Relaxed structures: P63/mmc Mg(0001) on P63/mmc Co(0001)

4 cells of Mg(0001) on 7 of Co(0001), with [1-210] along [5-4-10]; the film is strained by +3.8% and +3.8% in the plane and −1.8% along its normal. The learned potential PET-MAD placed the film on the substrate, for up to three pairs of terminations. DFT then relaxed up to 6 Å on each side of the interface, with the rest of the substrate held and the rest of the film rigid, and the same atoms of each slab alone.

The interface (Co42Mg20), relaxed in r2SCAN+rVV10:
62
Lattice="-1.2331 6.4075 0 -4.9325 -4.2717 0 0 0 35.84" pbc="T T F"
Co -4.933 -2.848 6.734
Co -3.699 -0.712 6.734
Co -1.233 -0.712 6.734
Co -4.933 1.424 6.734
Co -2.466 1.424 6.734
Co -3.699 3.56 6.734
Co -1.233 3.56 6.734
Co -4.933 -1.424 8.735
Co -2.466 -1.424 8.735
Co -3.699 0.712 8.735
Co -1.233 0.712 8.735
Co -4.933 2.848 8.735
Co -2.466 2.848 8.735
Co -1.233 4.984 8.735
Co -4.933 -2.848 10.737
Co -3.699 -0.712 10.737
Co -1.233 -0.712 10.737
Co -4.933 1.424 10.737
Co -2.466 1.424 10.737
Co -3.699 3.56 10.737
Co -1.233 3.56 10.737
Co -4.929 -1.418 12.698
Co -2.466 -1.427 12.706
Co -3.692 0.707 12.696
Co -1.229 0.706 12.697
Co -2.472 2.844 12.697
Co -4.933 2.853 12.695
Co -1.237 4.979 12.695
Co -4.928 1.429 14.699
Co -1.238 3.537 14.746
Co -4.951 -2.831 14.753
Co -3.693 -0.711 14.779
Co -1.24 -0.714 14.768
Co -2.447 1.433 14.757
Co -3.697 3.564 14.778
Co -3.693 0.798 16.645
Co -5.012 2.828 16.634
Co -1.168 4.941 16.607
Co -4.896 -1.417 16.741
Co -1.252 0.669 16.739
Co -2.462 -1.431 16.801
Co -2.47 2.878 16.755
Mg -3.664 -0.155 19.012
Mg -1.175 2.075 19.011
Mg -4.161 3.136 19.008
Mg -1.856 5.339 19.005
Mg -4.849 -3.619 21.536
Mg -5.502 -0.418 21.538
Mg -3.01 1.684 21.54
Mg -2.4 -1.499 21.555
Mg -3.63 -0.075 24.07
Mg -1.164 2.061 24.07
Mg -4.246 3.129 24.07
Mg -1.78 5.264 24.07
Mg -4.858 -3.637 26.638
Mg -2.392 -1.501 26.638
Mg -5.474 -0.433 26.638
Mg -3.008 1.703 26.638
Mg -3.628 -0.075 29.208
Mg -1.162 2.061 29.208
Mg -4.245 3.129 29.208
Mg -1.778 5.265 29.208

The strained slab of P63/mmc Mg(0001) alone (Mg20), relaxed in r2SCAN+rVV10:
20
Lattice="-1.2331 6.4075 0 -4.9325 -4.2717 0 0 0 24" pbc="T T F"
Mg -3.627 -0.077 6.883
Mg -1.161 2.06 6.882
Mg -4.246 3.124 6.882
Mg -1.777 5.26 6.881
Mg -4.861 -3.639 9.437
Mg -2.394 -1.504 9.439
Mg -5.476 -0.434 9.442
Mg -3.01 1.701 9.439
Mg -3.627 -0.078 11.981
Mg -1.161 2.058 11.981
Mg -4.244 3.126 11.981
Mg -1.778 5.262 11.981
Mg -4.855 -3.639 14.55
Mg -2.389 -1.503 14.55
Mg -5.472 -0.436 14.55
Mg -3.006 1.7 14.55
Mg -3.626 -0.077 17.119
Mg -1.159 2.059 17.119
Mg -4.242 3.127 17.119
Mg -1.776 5.262 17.119
